Relaxed structures from a DFT study of Ta(NMe2)5 adsorbed on Si(100)-(2×1), with one OH and one H on each dimer, and every OH on the same side of the row

They can include metastable forms and reference structures, such as a clean host or a free molecule. Learned potentials proposed many of the starting structures, and made any amorphous part.

A slab (C10H54N5O4Si56Ta), relaxed in r2SCAN+rVV10 with the first 32 atoms held:
130
Lattice="10.8715 0 0 0 10.8715 0 0 0 35" pbc="T T F"
H 0.806 0.806 5.006
H 6.239 0.804 5
H 1.912 1.912 5.006
H 7.35 1.914 5
H 3.524 3.524 5.006
H 8.957 3.522 5
H 4.63 4.63 5.006
H 10.068 4.632 5
H 0.804 6.239 5
H 6.242 6.242 5.006
H 7.348 7.348 5.006
H 1.914 7.35 5
H 3.522 8.957 5
H 8.959 8.959 5.006
H 4.632 10.068 5
H 10.066 10.066 5.006
Si 0 0 5.928
Si 5.436 0 5.928
Si 2.718 2.718 5.928
Si 8.154 2.718 5.928
Si 0 5.436 5.928
Si 5.436 5.436 5.928
Si 2.718 8.154 5.928
Si 8.154 8.154 5.928
Si 4.077 1.359 7.287
Si 9.513 1.359 7.287
Si 1.359 4.077 7.287
Si 6.795 4.077 7.287
Si 4.077 6.795 7.287
Si 9.513 6.795 7.287
Si 1.359 9.513 7.287
Si 6.795 9.513 7.287
Si 8.131 0.023 8.64
Si 5.451 2.701 8.645
Si 10.851 2.743 8.644
Si 8.181 5.415 8.646
Si 2.694 5.456 8.644
Si 0.025 8.124 8.642
Si 5.412 8.177 8.64
Si 2.737 10.856 8.647
Si 1.364 1.375 9.932
Si 4.065 4.076 9.932
Si 6.793 6.797 9.917
Si 9.515 9.51 9.91
Si 6.796 1.365 10.069
Si 9.528 4.085 10.085
Si 1.355 6.782 10.085
Si 4.072 9.508 10.075
Si 5.443 5.428 11.236
Si 8.167 8.144 11.231
Si 0.013 10.858 11.222
Si 2.713 2.73 11.282
Si 5.435 0.002 11.455
Si 8.167 2.719 11.46
Si 0.02 5.422 11.514
Si 2.717 8.138 11.473
Si 9.597 1.287 12.689
Si 4.012 1.409 12.724
Si 6.738 4.141 12.709
Si 4.146 6.71 12.724
Si 9.441 6.859 12.731
Si 6.866 9.451 12.691
Si 1.292 9.569 12.711
Si 1.43 3.995 12.822
Si 2.224 0.471 13.932
Si 4.973 3.184 13.927
Si 7.629 5.949 13.923
Si 5.936 7.668 13.91
Si 10.341 8.683 13.907
Si 8.641 10.393 13.913
Si 0.483 2.158 13.998
Si 3.277 4.911 13.994
H 2.605 0.054 15.314
H 5.391 2.793 15.306
H 10.163 4.857 15.303
H 7.938 5.599 15.339
H 10.672 8.357 15.321
H 0.682 5.958 15.411
O 10.817 2.421 15.521
O 5.461 8.095 15.453
O 8.151 10.801 15.453
O 2.984 5.398 15.591
H 8.71 0.581 15.891
H 3.667 6.002 15.936
H 6.002 8.767 15.88
C 10.789 5.443 15.992
H 0.352 3.18 16.068
H 1.852 8.489 16.085
H 2.341 2.666 16.174
H 10.134 6.204 16.436
H 5.913 5.804 16.731
H 3.419 7.96 16.71
H 3.737 1.815 16.843
H 5.059 4.265 16.974
N 0.526 4.58 17
C 2.413 8.252 17
C 2.773 2.277 17.095
H 9.523 3.644 17.308
H 10.726 8.113 17.437
H 2.113 1.472 17.456
C 5.375 5.184 17.465
H 2.485 9.191 17.573
N 1.75 7.219 17.769
C 10.348 4.074 17.892
Ta 2.276 5.26 18.035
N 4.237 5.889 18.026
N 2.94 3.331 18.068
H 5.345 7.692 18.141
H 6.105 4.923 18.245
C 0.478 7.733 18.255
H 10.741 3.284 18.534
H 9.919 4.859 18.534
H 4.824 2.592 18.688
C 4.714 7.043 18.767
H 10.787 6.964 18.786
H 0.64 8.576 18.945
C 3.856 2.895 19.109
H 3.887 7.641 19.145
H 3.454 2.023 19.647
H 5.328 6.726 19.623
H 4.033 3.692 19.833
N 1.745 5.273 19.946
H 1.392 3.201 20.097
H 2.064 7.325 20.293
C 1.351 4.098 20.71
C 1.785 6.425 20.833
H 0.327 4.213 21.091
H 0.806 6.589 21.304
H 2.011 3.959 21.576
H 2.513 6.262 21.639

A slab (C10H54N5O4Si56Ta), relaxed in r2SCAN+rVV10 with the first 32 atoms held:
130
Lattice="10.8715 0 0 0 10.8715 0 0 0 35" pbc="T T F"
H 0.806 0.806 5.006
H 6.239 0.804 5
H 1.912 1.912 5.006
H 7.35 1.914 5
H 3.524 3.524 5.006
H 8.957 3.522 5
H 4.63 4.63 5.006
H 10.068 4.632 5
H 0.804 6.239 5
H 6.242 6.242 5.006
H 7.348 7.348 5.006
H 1.914 7.35 5
H 3.522 8.957 5
H 8.959 8.959 5.006
H 4.632 10.068 5
H 10.066 10.066 5.006
Si 0 0 5.928
Si 5.436 0 5.928
Si 2.718 2.718 5.928
Si 8.154 2.718 5.928
Si 0 5.436 5.928
Si 5.436 5.436 5.928
Si 2.718 8.154 5.928
Si 8.154 8.154 5.928
Si 4.077 1.359 7.287
Si 9.513 1.359 7.287
Si 1.359 4.077 7.287
Si 6.795 4.077 7.287
Si 4.077 6.795 7.287
Si 9.513 6.795 7.287
Si 1.359 9.513 7.287
Si 6.795 9.513 7.287
Si 8.13 0.02 8.644
Si 5.461 2.688 8.642
Si 10.849 2.74 8.64
Si 8.174 5.42 8.647
Si 2.696 5.457 8.64
Si 0.016 8.135 8.645
Si 5.416 8.178 8.644
Si 2.746 10.85 8.646
Si 1.359 1.361 9.918
Si 4.079 4.072 9.91
Si 6.8 6.809 9.932
Si 9.501 9.51 9.932
Si 6.791 1.344 10.085
Si 9.509 4.071 10.075
Si 1.361 6.799 10.069
Si 4.093 9.519 10.085
Si 2.731 2.708 11.235
Si 5.449 5.419 11.22
Si 0.009 10.861 11.233
Si 8.149 8.164 11.282
Si 8.153 2.7 11.47
Si 0.001 5.436 11.457
Si 2.732 8.153 11.46
Si 5.456 10.856 11.516
Si 9.582 1.27 12.718
Si 4.006 1.421 12.733
Si 1.431 4.014 12.697
Si 6.727 4.128 12.709
Si 4.162 6.718 12.686
Si 9.449 6.843 12.724
Si 1.304 9.575 12.709
Si 6.866 9.428 12.824
Si 2.193 0.511 13.926
Si 0.496 2.229 13.91
Si 4.91 3.242 13.912
Si 3.21 4.955 13.917
Si 7.661 5.9 13.928
Si 10.409 8.619 13.927
Si 5.92 7.587 13.996
Si 8.713 10.348 13.994
H 2.506 0.158 15.34
H 5.245 2.914 15.326
H 8.04 5.476 15.308
H 10.833 8.226 15.303
H 4.726 10.275 15.332
H 6.115 0.506 15.434
O -0.001 2.649 15.449
O 2.729 5.373 15.457
O 5.384 7.842 15.52
O 8.422 10.848 15.588
H 9.094 0.601 15.915
H 0.539 3.312 15.893
H 3.293 6.027 15.887
C 5.359 10.855 16.019
H 7.791 8.084 16.135
H 5.796 8.595 16.071
H 7.271 3.074 16.177
H 4.708 0.739 16.478
H 0.491 0.425 16.724
H 8.848 2.526 16.764
H 9.195 7.222 16.772
H 10.532 9.737 16.915
C 8.239 7.69 17.046
N 5.982 9.985 17.011
C 7.844 2.807 17.076
H 4.112 9.042 17.333
H 7.583 6.888 17.417
C 10.839 10.642 17.437
H 5.288 2.628 17.509
H 7.921 3.725 17.68
N 7.193 1.746 17.816
C 4.944 9.466 17.911
N 9.695 0.439 18.03
N 8.432 8.738 18.019
Ta 7.743 10.659 18.034
H 10.771 2.259 18.186
H 0.706 10.362 18.203
C 5.917 2.235 18.317
H 5.346 8.669 18.538
H 10.336 8.004 18.579
H 4.522 10.242 18.568
H 5.363 1.447 18.829
C 10.162 1.578 18.8
H 6.07 3.062 19.027
C 9.379 8.297 19.03
H 9.329 2.147 19.209
H 10.795 1.246 19.636
H 8.997 7.418 19.569
H 9.571 9.087 19.757
N 7.231 10.617 19.95
H 6.922 8.536 20.053
H 7.513 1.794 20.345
C 6.871 9.416 20.689
C 7.252 0.877 20.864
H 5.851 9.501 21.086
H 6.272 1.012 21.341
H 7.545 9.269 21.544
H 7.985 0.709 21.664

A slab (C10H54N5O4Si56Ta), relaxed in r2SCAN+rVV10 with the first 32 atoms held:
130
Lattice="10.8715 0 0 0 10.8715 0 0 0 35" pbc="T T F"
H 0.806 0.806 5.006
H 6.239 0.804 5
H 1.912 1.912 5.006
H 7.35 1.914 5
H 3.524 3.524 5.006
H 8.957 3.522 5
H 4.63 4.63 5.006
H 10.068 4.632 5
H 0.804 6.239 5
H 6.242 6.242 5.006
H 7.348 7.348 5.006
H 1.914 7.35 5
H 3.522 8.957 5
H 8.959 8.959 5.006
H 4.632 10.068 5
H 10.066 10.066 5.006
Si 0 0 5.928
Si 5.436 0 5.928
Si 2.718 2.718 5.928
Si 8.154 2.718 5.928
Si 0 5.436 5.928
Si 5.436 5.436 5.928
Si 2.718 8.154 5.928
Si 8.154 8.154 5.928
Si 4.077 1.359 7.287
Si 9.513 1.359 7.287
Si 1.359 4.077 7.287
Si 6.795 4.077 7.287
Si 4.077 6.795 7.287
Si 9.513 6.795 7.287
Si 1.359 9.513 7.287
Si 6.795 9.513 7.287
Si 8.129 0.022 8.643
Si 5.447 2.693 8.646
Si 10.851 2.743 8.648
Si 8.189 5.415 8.64
Si 2.693 5.455 8.645
Si 0.018 8.123 8.644
Si 5.415 8.18 8.643
Si 2.74 10.864 8.644
Si 1.37 1.379 9.935
Si 4.053 4.061 9.931
Si 6.811 6.8 9.907
Si 9.505 9.504 9.916
Si 6.79 1.359 10.077
Si 9.524 4.086 10.087
Si 1.346 6.777 10.083
Si 4.078 9.527 10.071
Si 5.473 5.401 11.189
Si 0.023 10.847 11.208
Si 2.693 2.739 11.312
Si 8.152 8.152 11.259
Si 2.714 8.153 11.438
Si 5.433 0.008 11.486
Si 8.161 2.717 11.459
Si 0.011 5.418 11.525
Si 4.165 6.706 12.605
Si 9.601 1.273 12.656
Si 6.732 4.134 12.718
Si 9.445 6.866 12.744
Si 6.852 9.449 12.748
Si 1.294 9.562 12.71
Si 4.012 1.435 12.754
Si 1.407 4.008 12.87
Si 2.223 0.468 13.934
Si 7.63 5.945 13.923
Si 5.892 7.622 13.897
Si 10.368 8.669 13.941
Si 8.666 10.394 13.918
Si 0.46 2.121 14.01
Si 4.939 3.241 13.955
Si 3.272 5.005 13.952
H 2.575 0.059 15.33
H 7.942 5.588 15.339
H 10.745 8.33 15.348
O 8.229 0.035 15.438
H 5.331 2.891 15.355
O 5.233 7.897 15.415
O 10.7 2.232 15.541
O 2.998 5.666 15.456
H 3.579 6.412 15.658
H 8.794 0.749 15.766
H 5.755 8.425 16.027
H 0.474 5.648 16.197
H 0.436 2.138 16.321
H 2.815 2.486 16.269
H 7.735 2.898 16.516
H 9.774 4.875 16.479
H 1.826 3.928 16.563
C 10.544 5.495 16.934
C 2.353 3.115 17.049
H 10.119 6.488 17.147
H 0.127 0.124 17.275
H 2.573 0.531 17.6
H 8.194 1.53 17.553
C 7.821 2.552 17.558
H 3.184 3.546 17.625
H 7.713 5.145 17.6
H 9.396 10.376 17.702
N 1.459 2.323 17.884
H 2.073 5.803 17.906
H 6.802 2.542 17.973
N 0.183 4.872 18.141
C 10.342 10.757 18.111
N 8.692 3.41 18.336
C 2.23 1.196 18.406
C 8.034 4.689 18.547
C 1.295 5.653 18.664
H 10.797 9.926 18.673
Ta 10.616 3.025 18.843
H 3.13 1.563 18.92
N 10.124 1.041 18.955
H 0.945 6.649 18.974
H 1.65 0.607 19.112
H 8.693 5.394 19.052
H 7.133 4.553 19.161
H 8.188 0.397 19.547
H 1.744 5.163 19.529
C 9.148 0.708 19.983
H 8.955 1.56 20.637
H 9.509 10.746 20.604
N 0.079 3.413 20.753
H 10.129 5.344 20.751
H 0.974 1.548 21.126
C 10.548 4.62 21.447
C 0.71 2.464 21.653
H 0.534 5.087 21.95
H 1.624 2.887 22.09
H 9.793 4.401 22.216
H 0.037 2.2 22.481

A slab (C10H54N5O4Si56Ta), relaxed in r2SCAN+rVV10 with the first 32 atoms held:
130
Lattice="10.8715 0 0 0 10.8715 0 0 0 35" pbc="T T F"
H 0.806 0.806 5.006
H 6.239 0.804 5
H 1.912 1.912 5.006
H 7.35 1.914 5
H 3.524 3.524 5.006
H 8.957 3.522 5
H 4.63 4.63 5.006
H 10.068 4.632 5
H 0.804 6.239 5
H 6.242 6.242 5.006
H 7.348 7.348 5.006
H 1.914 7.35 5
H 3.522 8.957 5
H 8.959 8.959 5.006
H 4.632 10.068 5
H 10.066 10.066 5.006
Si 0 0 5.928
Si 5.436 0 5.928
Si 2.718 2.718 5.928
Si 8.154 2.718 5.928
Si 0 5.436 5.928
Si 5.436 5.436 5.928
Si 2.718 8.154 5.928
Si 8.154 8.154 5.928
Si 4.077 1.359 7.287
Si 9.513 1.359 7.287
Si 1.359 4.077 7.287
Si 6.795 4.077 7.287
Si 4.077 6.795 7.287
Si 9.513 6.795 7.287
Si 1.359 9.513 7.287
Si 6.795 9.513 7.287
Si 8.13 0.023 8.64
Si 5.446 2.703 8.647
Si 10.851 2.741 8.645
Si 8.179 5.416 8.643
Si 2.696 5.456 8.647
Si 0.03 8.119 8.639
Si 5.412 8.178 8.643
Si 2.741 10.855 8.644
Si 1.367 1.369 9.927
Si 4.063 4.077 9.944
Si 6.794 6.795 9.918
Si 9.517 9.5 9.899
Si 6.787 1.363 10.069
Si 9.522 4.085 10.08
Si 1.362 6.785 10.089
Si 4.074 9.513 10.079
Si 5.448 5.43 11.245
Si 8.172 8.142 11.227
Si 0.022 10.838 11.206
Si 2.704 2.723 11.287
Si 5.431 0.006 11.47
Si 8.151 2.724 11.452
Si 0.015 5.423 11.504
Si 2.726 8.144 11.48
Si 9.58 1.263 12.639
Si 4.012 1.426 12.746
Si 6.736 4.141 12.727
Si 4.159 6.719 12.729
Si 9.45 6.861 12.727
Si 6.875 9.445 12.689
Si 1.295 9.568 12.724
Si 1.413 3.998 12.816
Si 2.216 0.485 13.943
Si 0.447 2.135 13.942
Si 7.658 5.938 13.937
Si 5.961 7.664 13.923
Si 10.354 8.67 13.927
Si 8.651 10.386 13.909
Si 4.951 3.218 13.953
Si 3.238 4.945 13.991
H 2.561 0.109 15.348
H 5.367 2.825 15.332
H 8.019 5.579 15.342
H 10.691 8.329 15.341
O 10.615 2.3 15.448
O 8.167 10.837 15.437
O 2.797 5.43 15.522
O 5.512 8.132 15.459
H 8.714 0.653 15.835
H 6.045 8.833 15.849
H 3.356 6.111 15.919
H 0.334 2.526 16.176
H 1.991 8.3 16.207
H 10.406 4.857 16.32
H 3.347 2.457 16.614
H 1.856 3.396 16.585
H 0.266 6.438 16.631
H 5.747 5.853 16.775
H 3.595 7.814 16.793
C 10.613 5.609 17.099
C 2.631 8.217 17.101
C 2.493 2.787 17.23
H 4.931 4.324 17.168
H 2.812 9.247 17.449
H 1.965 1.866 17.537
H 9.634 5.964 17.458
C 5.37 5.223 17.596
H 0.14 8.374 17.901
H 10.451 3.152 17.976
N 2.024 7.417 18.137
H 5.41 7.781 18.117
H 6.249 4.933 18.193
N 0.531 5.049 18.175
N 2.908 3.572 18.359
N 4.396 5.934 18.399
H 4.745 2.526 18.583
C 10.733 3.893 18.74
C 0.872 8.115 18.68
Ta 2.428 5.516 18.757
C 4.994 7.155 18.918
C 3.866 2.844 19.165
H 9.794 4.19 19.233
H 1.184 9.056 19.158
H 0.358 7.509 19.427
H 0.492 3.396 19.479
H 4.26 7.745 19.469
H 3.412 1.934 19.587
H 5.824 6.913 19.598
H 4.223 3.455 19.996
N 2.293 5.592 20.732
H 0.191 5.61 20.807
H 4.369 5.597 21.069
C 1.049 5.655 21.476
C 3.436 5.647 21.626
H 0.985 6.587 22.056
H 0.975 4.82 22.187
H 3.434 6.578 22.21
H 3.414 4.811 22.339
